Relaxed structures: amorphous SiO2/HfO2 with an oxide layer of 75% Nd and 25% W

Each slab has the added oxide between SiO2 below and HfO2 above. Learned potentials melted, quenched and relaxed it. DFT then relaxed only its middle, for up to 12 steps.

A slab (Hf24Nd6O111Si24W2), relaxed in r2SCAN:
167
Lattice="10.5 0 0 0 10.5 0 0 0 30" pbc="T T F"
O 6.931 1.698 5.28
O 6.355 4.455 5.51
O 7.755 9.486 5.504
O 8.863 3.273 5.629
O 6.727 7.056 5.779
Si 7.271 3.165 5.924
O 9.401 7.14 5.867
Si 6.895 0.259 6.082
O 0.881 2.665 6.117
O 5.298 10.439 6.084
O 4.234 6.1 6.194
Si 8.002 7.991 6.166
Si 5.842 5.8 6.325
O 1.516 6.285 6.333
O 3.029 1.208 6.702
O 3.01 3.944 6.724
Si 10.006 3.238 6.766
Si 2.876 5.554 6.918
Si 10.464 6.344 6.873
Si 2.219 2.569 7.036
O 10.113 4.796 7.212
Si 4.367 0.51 7.287
O 7.133 3.147 7.537
O 7.339 0.576 7.64
O 8.03 8.326 7.751
O 6.109 5.636 7.912
O 9.803 2.257 8.085
O 5.075 1.674 8.19
O 4.183 9.731 8.25
O 10.271 7.116 8.297
Si 6.678 1.872 8.407
O 2.779 5.827 8.518
O 1.797 2.549 8.616
Si 8.895 7.682 8.956
Si 0.353 2.308 9.328
Si 6.357 6.298 9.35
O 5.524 7.695 9.463
O 7.946 6.539 9.595
Si 4.386 8.849 9.612
O 7.195 2.021 9.875
O 2.984 8.072 9.872
Si 2.552 6.527 9.972
O 9.327 8.733 10.081
O 0.105 0.981 10.231
O 5.909 5.105 10.335
O 0.252 3.528 10.409
O 1.05 6.473 10.615
O 4.702 9.771 10.913
O 3.42 5.802 11.159
Si 7.161 2.043 11.477
Si 9.009 8.714 11.675
Si 10.022 0.898 11.758
O 8.447 1.204 11.93
O 5.725 1.46 11.91
Si 0.792 3.501 11.947
Si 6.344 4.823 11.867
O 7.356 3.565 11.958
O 7.499 8.783 12.039
O 2.417 3.539 12.053
Si 0.489 6.458 12.128
Si 4.898 0.121 12.274
O 9.634 7.309 12.342
O 10.107 9.855 12.273
Si 3.46 4.726 12.359
O 0.291 2.09 12.591
O 4.965 4.179 12.606
O 0.298 4.91 12.624
O 6.817 6.105 12.598
O 3.517 0.393 13.123
O 1.462 7.263 13.188
O 5.654 10.034 13.614
O 3.15 5.438 13.828
O 4.037 8.027 13.828
Nd 6.49 7.827 13.969
Si 2.83 7.061 14.12
O 8.235 9.705 14.364
O 7.25 2.073 14.487
W 4.169 10.417 14.933
Nd 10.117 8.124 14.97
W 8.164 0.751 15.219
O 2.069 2.876 15.166
Nd 5.423 3.813 15.191
O 9.957 1.014 15.33
O 6.536 5.781 15.301
O 4.712 1.454 15.51
O 9.897 5.867 15.645
O 2.263 7.136 15.626
O 2.49 10.354 15.724
O 7.996 7.748 15.962
O 4.988 9.269 16.113
Hf 1.192 1.592 16.181
Nd 1.538 4.888 16.188
Hf 8.142 5.753 16.522
O 7.421 0.355 16.773
O 7.031 3.849 16.787
O 0.383 8.928 16.832
O 0.083 3.12 16.897
O 3.826 4.21 16.888
Nd 3.026 8.556 17.666
Nd 6.941 8.764 17.887
O 1.927 1.724 18.211
O 1.501 6.876 18.345
O 8.619 7.023 18.3
O 5.05 7.443 18.336
O 8.809 4.564 18.439
O 8.647 2.01 18.632
O 5.236 2.309 18.553
Hf 3.439 3.342 18.58
Hf 7.065 3.283 18.635
O 1.614 4.305 18.599
Hf 10.379 8.269 18.609
Hf 10.344 3.262 18.887
O 9.023 9.649 19.002
O 1.31 9.459 19.348
O 3.73 10.281 19.304
O 6.658 4.92 19.72
O 6.667 10.211 19.722
O 3.712 4.868 19.829
Hf 1.904 0.665 19.982
Hf 1.727 5.849 20.038
Hf 8.605 5.926 20.045
Hf 5.139 6.381 20.008
Hf 8.466 0.665 20.069
Hf 5.155 0.918 20.055
O 0.024 1.719 20.374
O 10.384 4.706 20.364
O 3.382 2.094 20.517
O 10.344 7.24 20.473
O 6.97 7.294 20.535
O 6.936 2.118 20.557
O 3.316 7.26 20.551
O 8.66 0.846 22.164
O 1.662 0.851 22.167
O 5.164 0.852 22.167
O 1.656 6.1 22.165
O 5.162 6.103 22.162
O 8.665 6.096 22.163
O 1.662 3.377 22.356
O 5.162 3.378 22.353
O 8.662 3.372 22.359
O 1.662 8.627 22.357
O 5.162 8.629 22.354
O 8.663 8.623 22.356
Hf 3.412 2.261 22.648
Hf 6.911 2.259 22.649
Hf 10.412 2.258 22.648
Hf 3.41 7.512 22.646
Hf 6.911 7.51 22.644
Hf 10.411 7.506 22.649
Hf 1.661 4.844 23.747
Hf 5.162 4.845 23.744
Hf 8.662 4.843 23.747
Hf 1.662 10.094 23.749
Hf 5.163 10.095 23.747
Hf 8.662 10.092 23.747
O 3.412 0.886 24.119
O 6.912 0.885 24.123
O 10.41 0.883 24.119
O 3.41 6.136 24.115
O 6.911 6.137 24.115
O 10.409 6.134 24.124
O 3.412 3.695 24.173
O 6.909 3.696 24.174
O 10.413 3.693 24.174
O 3.413 8.944 24.175
O 6.911 8.944 24.171
O 10.412 8.943 24.175

A slab (Hf24Nd6O111Si24W2), relaxed in r2SCAN:
167
Lattice="10.5 0 0 0 10.5 0 0 0 30" pbc="T T F"
O 0.493 5.216 5.218
O 2.573 7.153 5.406
O 10.473 7.84 5.661
O 10.097 2.412 5.821
Si 1.056 6.641 5.843
O 5.292 7.533 5.925
O 3.752 9.564 5.958
O 7.954 8.522 6.071
Si 0.107 3.94 6.21
O 7.368 5.939 6.286
Si 3.743 7.962 6.258
O 5.491 1.182 6.424
Si 6.806 7.455 6.541
O 10.063 10.273 6.548
Si 9.496 8.738 6.613
O 2.925 1.389 6.697
Si 4.159 0.345 6.85
Si 9.605 1.288 6.93
O 1.523 3.655 6.914
O 8.011 1.134 6.958
O 6.892 3.44 7.078
O 9.396 4.462 7.148
Si 7.82 4.749 7.311
Si 6.64 1.864 7.355
O 1.114 6.364 7.435
Si 2.595 2.684 7.587
O 3.295 7.754 7.822
O 3.906 3.559 7.907
O 6.683 7.696 8.153
O 9.544 8.254 8.174
O 10.08 1.79 8.424
O 5.128 5.672 8.375
O 4.412 10.347 8.386
Si 2.109 6.927 8.567
O 7.615 5.301 8.829
O 6.284 1.548 8.921
O 2.072 2.208 9.024
Si 4.027 4.717 9.027
Si 6.416 6.373 9.037
O 2.72 5.625 9.301
Si 5.246 0.508 9.603
O 1.236 7.81 9.589
Si 0.62 2 9.665
Si 10.107 7.916 9.675
O 4.463 4.033 10.404
O 9.533 6.562 10.384
O 0.565 0.676 10.563
O 4.196 1.238 10.599
O 6.106 6.722 10.587
O 6.107 10.007 10.56
O 0.424 3.235 10.704
O 9.716 9.027 10.752
O 8.418 0.708 11.154
Si 9.852 10.497 11.378
Si 7.036 0.145 11.792
Si 3.914 4.272 11.904
O 2.372 4.735 11.891
O 7.739 5.269 11.938
Si 9.181 6.05 11.89
Si 0.973 3.877 12.104
Si 6.332 6.085 12.081
Si 4.562 1.453 12.166
O 6.178 1.452 12.291
O 10.321 5.001 12.441
O 4.982 5.287 12.539
O 3.997 2.878 12.724
O 10.171 0.079 12.931
O 7.159 9.602 12.981
O 3.848 0.389 13.11
O 9.205 7.121 13.083
O 6.418 7.158 13.246
O 1.163 3.023 13.428
Nd 4.795 8.857 13.755
Si 10.195 0.034 14.544
Hf 7.952 8.072 14.46
Nd 2.548 1.693 14.832
O 1.272 10.121 14.8
Nd 10.371 5.522 14.909
O 3.444 7.433 14.955
O 0.908 7.563 14.977
O 9.154 9.489 15.113
O 10.122 1.48 15.262
O 6.288 8.637 15.45
O 3.567 9.94 15.582
O 8.486 6.593 15.766
W 2.064 8.65 15.799
O 3.862 3.405 15.928
O 1.656 5.326 16.38
O 5.503 1.335 16.607
O 6.043 4.461 16.694
Nd 3.88 5.893 16.677
O 9.846 4.174 16.839
O 1.821 1.767 17.015
Hf 10.178 2.131 17.149
W 5.113 2.948 17.18
Nd 5.151 9.337 17.212
O 3.258 8.041 17.322
O 1.099 8.945 17.293
O 8.361 1.708 17.715
Nd 7.759 5.643 17.766
Hf 0.873 5.148 18.178
O 5.674 6.924 18.212
O 3.793 3.136 18.548
O 0.23 0.729 18.712
O 0.134 6.957 18.73
O 6.241 2.999 18.835
O 2.58 6.038 18.765
O 0.853 3.263 18.927
O 5.62 0.064 19.044
Hf 2.131 1.553 19.047
Hf 2.05 8.081 19.023
O 2.733 10.123 19.224
Hf 7.378 1.144 19.332
O 9.242 4.823 19.442
O 8.38 9.946 19.666
O 7.786 6.889 19.939
O 3.832 8.137 20.109
Hf 5.673 7.03 20.225
Hf 10.039 0.008 20.436
Hf 4.939 3.163 20.443
Hf 9.689 6.72 20.484
O 3.581 1.628 20.571
O 8.809 1.86 20.58
Hf 10.115 3.366 20.569
Hf 4.424 10.14 20.557
O 0.515 8.606 20.728
O 5.669 5.085 20.864
O 0.888 1.679 20.981
O 6.128 1.685 21.032
O 0.573 5.212 21.035
O 6.028 8.815 21.067
O 4.781 3.423 22.636
O 10.033 3.418 22.625
O 4.78 6.919 22.636
O 10.03 6.917 22.626
O 4.781 10.419 22.633
O 10.031 10.417 22.629
O 2.062 3.415 22.83
O 7.311 3.416 22.821
O 2.061 6.918 22.831
O 7.307 6.914 22.828
O 2.061 10.416 22.833
O 7.31 10.416 22.82
Hf 0.948 1.665 23.115
Hf 6.196 1.665 23.111
Hf 0.949 5.166 23.111
Hf 6.194 5.163 23.119
Hf 0.947 8.665 23.114
Hf 6.196 8.666 23.113
Hf 3.533 3.416 24.222
Hf 8.784 3.413 24.21
Hf 3.533 6.916 24.223
Hf 8.785 6.912 24.212
Hf 3.535 10.416 24.221
Hf 8.782 10.414 24.212
O 2.388 1.666 24.647
O 4.831 1.669 24.588
O 7.637 1.663 24.634
O 10.079 1.668 24.585
O 2.388 5.166 24.642
O 4.83 5.167 24.597
O 7.638 5.162 24.64
O 10.08 5.163 24.583
O 2.389 8.666 24.646
O 4.832 8.668 24.592
O 7.639 8.667 24.635
O 10.08 8.662 24.586

A slab (Hf24Nd6O111Si24W2), relaxed in r2SCAN:
167
Lattice="10.5 0 0 0 10.5 0 0 0 30" pbc="T T F"
O 1.396 0.926 5.344
O 4.021 1.155 5.386
O 2.792 8.955 5.391
O 6.609 2.054 5.539
O 0.823 3.657 5.649
Si 2.76 0.124 5.804
O 9.337 1.757 5.791
O 4.261 6.503 5.841
O 4.731 3.863 5.914
Si 0.438 2.083 6.034
Si 5.057 2.26 6.072
O 1.676 6.366 6.238
Si 2.963 7.455 6.222
Si 7.914 2.068 6.545
O 9.622 5.495 6.451
Si 0.707 5.04 6.588
Si 5.08 5.308 6.639
O 6.716 5.609 6.652
O 8.079 3.522 7.249
Si 8.201 5.135 7.221
O 2.84 0.066 7.423
O 0.707 1.94 7.616
O 7.493 1.018 7.735
O 5.08 1.998 7.685
O 3.342 8.028 7.699
O 5.368 9.921 7.998
O 1.086 4.467 8.1
O 4.499 5.243 8.168
Si 3.788 9.513 8.192
Si 6.01 0.874 8.414
O 8.447 5.785 8.678
Si 0.792 3.009 8.819
O 9.997 2.819 9.732
Si 4.543 5.681 9.694
O 2.049 2.925 9.844
O 5.978 6.347 9.814
O 3.65 9.465 9.806
O 6.27 0.994 9.988
Si 7.541 6.024 10.043
O 3.488 6.803 10.196
O 4.012 4.403 10.551
O 1.605 8.214 10.748
O 7.564 4.638 10.794
O 4.019 1.598 10.908
Si 3.254 2.987 10.912
O 7.941 7.335 10.891
Si 3.262 8.319 10.877
O 9.684 9.361 11.221
Si 5.579 1.41 11.393
Si 9.9 2.862 11.375
Nd 1.56 5.686 11.448
O 8.405 2.511 11.847
O 10.317 4.385 11.772
O 5.927 2.909 11.895
Si 0.534 8.704 11.856
Si 8.798 8.165 11.952
O 0.337 1.749 12.088
Si 7.327 3.702 12.113
O 10.224 7.204 12.12
O 2.695 3.305 12.405
O 3.68 8.352 12.378
O 5.82 0.327 12.551
O 1.072 9.255 13.215
O 7.499 4.553 13.423
O 8.376 8.608 13.409
O 1.868 5.953 13.557
Si 0.171 1.705 13.742
Si 2.961 2.602 13.906
O 4.313 1.778 13.951
Si 5.402 0.554 14.147
Nd 9.565 5.264 14.144
O 9.734 0.466 14.181
O 1.748 1.591 14.277
O 10.106 3.086 14.277
Nd 2.818 8.582 14.641
O 4.712 9.768 14.835
O 3.089 3.907 14.863
Si 2.313 5.347 14.996
O 10.118 7.451 14.962
W 9.743 9.191 14.972
O 6.62 0.907 15.113
O 3.327 6.454 15.6
O 0.961 5.154 15.826
O 0.821 9.651 15.809
O 8.502 9.354 16.202
O 8.712 4.612 16.253
Nd 7.664 2.372 16.551
O 4.434 1.856 16.843
O 5.033 4.552 16.886
O 6.385 7.033 17.023
Nd 6.155 9.573 16.993
O 9.878 2.185 17.059
O 1.956 3.02 17.188
Hf 0.059 4.035 17.293
O 3.761 8.492 17.267
Hf 4.428 6.57 17.405
W 3.776 3.337 17.498
Nd 1.161 0.713 17.583
Hf 7.797 5.729 17.753
O 6.99 0.856 18.157
O 3.097 5.283 18.303
O 9.766 5.816 18.284
O 7.278 3.879 18.358
O 1.052 9.025 18.506
O 3.284 0.212 18.92
O 6.909 8.948 19.244
O 3.864 3.061 19.253
O 0.224 3.731 19.278
Hf 2.909 8.722 19.274
O 10.417 0.653 19.527
O 4.351 7.219 19.459
O 7.178 6.102 19.636
O 1.761 7.057 20.068
Hf 7.06 0.551 20.161
Hf 0.085 5.733 20.221
Hf 0.076 9.256 20.239
Hf 7.063 3.816 20.348
Hf 3.436 5.584 20.317
O 9.446 7.493 20.37
Hf 3.826 1.324 20.502
O 5.799 2.16 20.458
O 8.376 2.155 20.494
Hf 7.48 7.769 20.642
Hf 0.027 2.301 20.682
O 1.949 1.972 20.799
O 5.24 4.76 20.933
O 5.234 10.191 20.93
O 1.746 4.722 21.003
O 8.927 4.665 20.994
O 1.894 9.612 20.961
O 8.623 9.79 20.983
O 0.054 0.834 22.563
O 3.564 0.834 22.565
O 7.053 0.835 22.566
O 0.058 6.085 22.562
O 3.562 6.083 22.564
O 7.056 6.085 22.564
O 0.058 3.554 22.752
O 3.56 3.553 22.754
O 7.062 3.554 22.756
O 0.054 8.805 22.766
O 3.557 8.805 22.763
O 7.052 8.803 22.765
Hf 1.81 4.668 23.041
Hf 5.31 4.671 23.041
Hf 8.809 4.669 23.042
Hf 1.805 9.916 23.047
Hf 8.802 9.917 23.049
Hf 5.305 9.921 23.052
Hf 0.056 2.082 24.146
Hf 3.558 2.082 24.148
Hf 7.058 2.083 24.149
Hf 0.054 7.328 24.152
Hf 3.556 7.329 24.152
Hf 7.052 7.329 24.153
O 1.806 0.782 24.519
O 5.306 0.786 24.528
O 8.803 0.783 24.522
O 1.805 6.029 24.518
O 5.307 6.031 24.523
O 8.806 6.031 24.52
O 1.807 3.224 24.565
O 5.308 3.229 24.567
O 8.81 3.227 24.571
O 1.806 8.472 24.575
O 5.303 8.476 24.581
O 8.802 8.473 24.576

A slab (Hf24Nd6O111Si24W2), relaxed in r2SCAN:
167
Lattice="10.5 0 0 0 10.5 0 0 0 30" pbc="T T F"
O 1.267 0.123 5.409
O 0.49 7.967 5.514
O 6.557 0.323 5.604
O 2.345 2.781 5.581
O 3.813 0.568 5.721
O 9.202 10.196 5.65
O 9.549 5.747 5.902
Si 2.338 1.19 6.039
O 5.148 8.707 6.01
Si 0.176 9.542 5.981
O 1.743 5.409 6.067
O 7.135 4.186 6.227
O 4.388 4.452 6.295
Si 0.481 6.482 6.3
O 7.004 6.656 6.323
Si 5.132 10.328 6.267
Si 2.765 4.144 6.436
Si 7.849 10.387 6.535
Si 8.097 5.47 6.603
Si 6.256 7.944 6.942
Si 5.749 4.013 7.118
O 7.51 8.94 7.205
O 1.971 1.234 7.622
O 0.181 9.492 7.596
O 5.652 2.505 7.672
O 7.8 0.941 7.796
O 5.297 0.058 7.892
O 0.517 6.892 7.874
O 2.685 3.723 8.007
O 8.501 5.274 8.178
O 5.387 7.601 8.272
Si 6.307 1.23 8.444
O 5.978 4.854 8.508
Si 0.326 8.301 8.664
Si 2.272 2.344 8.752
Si 7.357 5.102 9.34
O 9.386 8.72 9.348
O 0.891 2.766 9.477
O 3.38 1.837 9.816
Si 5.925 7.668 9.879
O 6.409 1.538 9.971
O 1.083 7.859 10.084
O 6.88 6.383 10.166
O 7.028 8.826 10.238
O 7.944 4.034 10.387
O 0.464 5.282 10.497
Si 8.57 8.596 10.717
Si 0.789 3.724 10.775
O 4.786 7.792 11.045
Si 0.344 6.791 11.111
Si 3.377 2.405 11.326
O 9.225 7.177 11.314
O 0.817 0.354 11.405
O 2.302 3.617 11.436
Si 6.201 1.811 11.516
O 10.107 3.052 11.648
O 4.908 2.837 11.76
Si 8.551 3.531 11.827
O 8.798 9.615 11.971
O 5.786 0.403 12.128
O 7.561 2.286 12.207
O 2.987 1.351 12.482
O 0.841 6.78 12.628
Si 4.992 7.644 12.702
W 1.298 0.491 13.048
O 8.543 4.532 13.026
O 6.477 7.167 12.982
O 3.731 6.87 13.328
O 4.91 9.072 13.626
O 1.858 9.417 13.6
Si 8.886 9.865 13.579
Si 5.852 10.416 13.656
O 10.002 0.577 13.851
Nd 8.399 6.506 13.857
O 7.393 10.222 14.105
O 2.288 4.53 14.18
Hf 2.013 6.363 14.166
O 9.439 8.59 14.403
Nd 3.849 3.005 14.457
O 5.566 4.706 14.53
O 1.832 1.538 14.643
O 5.063 0.885 14.665
O 10.412 5.94 15.434
Nd 3.363 9.972 15.468
O 7.325 6.215 16.005
O 2.263 7.434 15.979
Nd 0.107 1.645 16.223
W 5.925 5.088 16.217
O 4.093 3.962 16.53
Nd 10.488 8.384 16.531
O 8.951 10.494 16.62
Si 10.403 4.912 16.712
O 1.325 10.213 16.693
O 1.203 3.915 16.781
O 6.667 3.641 16.928
O 9.249 3.743 16.905
O 3.401 1.352 17.193
O 4.916 6.233 17.336
O 3.869 9.128 17.556
Hf 3.163 7.206 17.85
Hf 2.876 3.307 17.894
O 10.279 5.983 17.994
Hf 7.974 10.439 18.27
O 6.695 1.556 18.364
O 1.361 1.822 18.466
O 1.596 8.469 18.539
O 6.801 8.703 18.453
Hf 2.544 10.496 18.462
Hf 7.981 3.327 18.57
O 2.488 5.342 18.697
O 7.335 5.294 18.744
O 9.369 8.851 18.719
O 9.149 1.423 19.03
Hf 8.097 7.073 19.055
O 4.242 3.127 19.43
O 9.686 3.808 19.71
O 4.195 7.397 19.674
O 4.208 0.062 19.831
Nd 5.175 5.268 19.843
Hf 0.641 5.322 19.91
Hf 5.544 1.686 20.008
Hf 5.461 8.875 19.998
Hf 0.24 2.04 20.082
Hf 0.363 8.535 20.108
O 9.585 6.858 20.326
O 1.224 10.492 20.344
O 6.818 3.309 20.415
O 1.564 3.558 20.544
O 6.771 7.185 20.535
O 6.825 10.489 20.51
O 1.583 7.004 20.614
O 0.372 1.765 22.162
O 5.618 1.771 22.167
O 0.363 5.269 22.166
O 5.615 5.265 22.152
O 0.365 8.759 22.168
O 5.618 8.76 22.161
O 2.896 1.763 22.361
O 8.145 1.767 22.355
O 2.889 5.265 22.354
O 8.143 5.267 22.365
O 2.893 8.763 22.355
O 8.144 8.768 22.368
Hf 1.781 0.013 22.647
Hf 1.78 3.514 22.645
Hf 7.029 3.517 22.646
Hf 1.775 7.014 22.649
Hf 7.031 7.016 22.646
Hf 7.032 0.017 22.651
Hf 9.616 1.767 23.744
Hf 4.366 5.264 23.737
Hf 4.364 8.761 23.743
Hf 4.364 1.764 23.75
Hf 9.614 5.266 23.753
Hf 9.616 8.765 23.755
O 0.409 0.016 24.118
O 5.657 0.014 24.119
O 0.409 3.518 24.117
O 5.658 3.521 24.118
O 0.408 7.017 24.127
O 5.657 7.011 24.114
O 3.218 0.012 24.174
O 8.469 0.023 24.179
O 3.218 3.516 24.171
O 8.467 3.515 24.175
O 3.217 7.014 24.17
O 8.466 7.017 24.18

A slab (Hf24Nd6O111Si24W2), relaxed in r2SCAN:
167
Lattice="10.5 0 0 0 10.5 0 0 0 30" pbc="T T F"
O 7.506 3.908 5.23
O 5.923 6.235 5.42
O 10.264 2.8 5.507
Si 8.931 3.667 6.016
Si 6.281 4.722 5.991
O 3.517 6.931 6.048
O 1.143 0.468 6.137
O 2.437 2.69 6.144
O 4.933 3.802 6.063
O 5.306 8.948 6.061
O 9.44 5.187 6.326
Si 5.055 7.336 6.285
O 4.754 1.205 6.355
Si 0.943 2.064 6.423
O 1.452 8.335 6.543
Si 3.985 2.627 6.692
O 1.377 5.684 6.868
Si 4.836 10.209 7.02
Si 2.263 7.018 7.051
Si 1.723 9.815 7.122
O 8.547 2.899 7.399
O 3.308 9.922 7.447
O 6.855 5.044 7.48
Si 10.419 5.594 7.547
O 5.298 7.05 7.872
O 0.447 2.175 7.992
O 3.798 2.827 8.296
O 10.167 6.987 8.323
O 5.816 10.239 8.326
Si 6.586 6.3 8.464
O 7.691 7.498 8.53
O 1.031 9.946 8.544
Si 9.658 3 8.577
O 2.628 7.058 8.632
O 10.247 4.505 8.729
Si 9.036 7.452 9.414
O 4.215 8.859 9.786
Si 5.131 10.158 9.788
Si 3.867 2.455 9.893
O 6.364 5.664 9.924
O 9.538 8.879 9.914
O 4.08 0.865 9.98
O 9.179 2.622 10.044
Si 3.023 7.812 9.977
Si 0.536 9.47 9.973
O 2.439 2.84 10.59
O 1.649 8.438 10.587
O 8.608 6.618 10.756
O 0.4 0.225 10.926
O 4.997 2.99 11.03
O 3.669 6.798 11.042
O 6.216 10.153 11.016
Si 7.181 5.969 11.3
O 6.151 6.954 12.147
Si 2.069 2.713 12.157
Nd 9.221 3.331 12.156
O 7.528 4.772 12.266
Si 4.566 7.324 12.294
Si 0.402 0.323 12.529
O 4.525 8.942 12.526
Si 5.675 10.073 12.561
O 1.793 1.208 12.714
Si 4.945 2.674 12.656
O 0.963 3.668 12.82
O 5.131 1.061 12.94
O 9.647 1.2 13.078
O 3.403 3.106 13.059
O 0.279 9.437 13.335
O 10.065 6.326 13.39
O 3.787 6.608 13.495
O 6.723 9.745 13.777
O 5.758 3.34 13.875
O 2.626 9.389 14.338
Nd 1.629 7.14 14.354
O 9.273 4.125 14.761
O 8.355 8.03 14.774
W 9.027 6.142 14.872
Nd 5.084 5.462 14.995
Nd 1.992 3.21 15.057
Si 6.835 8.66 15.059
Nd 9.464 10.305 15.077
O 5.627 7.693 15.22
O 2.512 5.353 15.41
O 7.369 5.682 15.41
O 0.929 1.088 15.5
O 3.492 1.365 15.483
O 8.309 1.725 15.453
W 2.378 10.385 15.725
Nd 5.853 1.752 15.902
Si 8.858 3.141 15.998
O 10.249 6.405 16.126
O 7.168 9.676 16.328
O 0.799 9.23 16.394
O 4.414 3.744 16.529
O 3.673 9.571 16.75
O 7.492 3.471 16.89
O 10.208 3.263 16.951
O 9.126 0.228 18.236
O 5.801 0.61 18.155
O 5.553 5.706 18.22
O 9.018 8.179 18.162
O 1.935 0.297 18.304
Hf 3.796 4.46 18.258
O 1.988 5.566 18.286
Hf 0.306 9.277 18.402
Hf 7.349 9.414 18.395
O 9.001 5.21 18.533
O 2.139 8.28 18.471
O 5.513 8.484 18.45
Hf 0.406 4.294 18.575
Hf 7.077 4.358 18.645
O 2.331 3.079 18.67
Hf 3.75 9.477 18.713
O 5.213 3.289 19.154
O 7.583 2.675 19.686
Hf 1.881 1.516 19.823
O 0.1 2.675 19.774
Hf 9.028 6.834 19.809
Hf 9.087 1.347 19.877
Hf 5.766 1.557 19.861
Hf 2.071 6.846 19.89
Hf 5.532 6.974 19.879
O 0.247 7.927 20.003
O 7.348 7.991 20.008
O 3.835 0.551 20.201
O 0.316 0.147 20.319
O 7.332 0.154 20.289
O 0.366 5.422 20.335
O 3.791 5.486 20.251
O 3.811 8.065 20.268
O 7.207 5.5 20.355
O 2.06 1.371 21.993
O 5.561 1.375 21.993
O 9.061 1.37 21.994
O 2.059 6.619 21.977
O 5.556 6.623 21.976
O 9.062 6.62 21.98
O 2.06 4.09 22.177
O 5.561 4.094 22.18
O 9.064 4.09 22.175
O 2.059 9.344 22.184
O 5.561 9.348 22.187
O 9.059 9.344 22.184
Hf 0.312 5.206 22.459
Hf 3.81 5.205 22.458
Hf 7.313 5.206 22.456
Hf 0.31 10.458 22.476
Hf 3.81 10.458 22.475
Hf 7.311 10.46 22.477
Hf 2.06 2.621 23.575
Hf 5.562 2.624 23.575
Hf 9.062 2.624 23.574
Hf 2.059 7.865 23.566
Hf 5.559 7.866 23.566
Hf 9.059 7.867 23.567
O 0.313 6.57 23.935
O 3.808 6.569 23.934
O 7.308 6.571 23.93
O 0.313 1.325 23.951
O 3.811 1.324 23.95
O 7.311 1.326 23.952
O 0.31 3.768 23.993
O 3.809 3.767 23.991
O 7.314 3.769 23.989
O 0.308 9.012 23.997
O 3.808 9.01 23.995
O 7.31 9.012 23.999
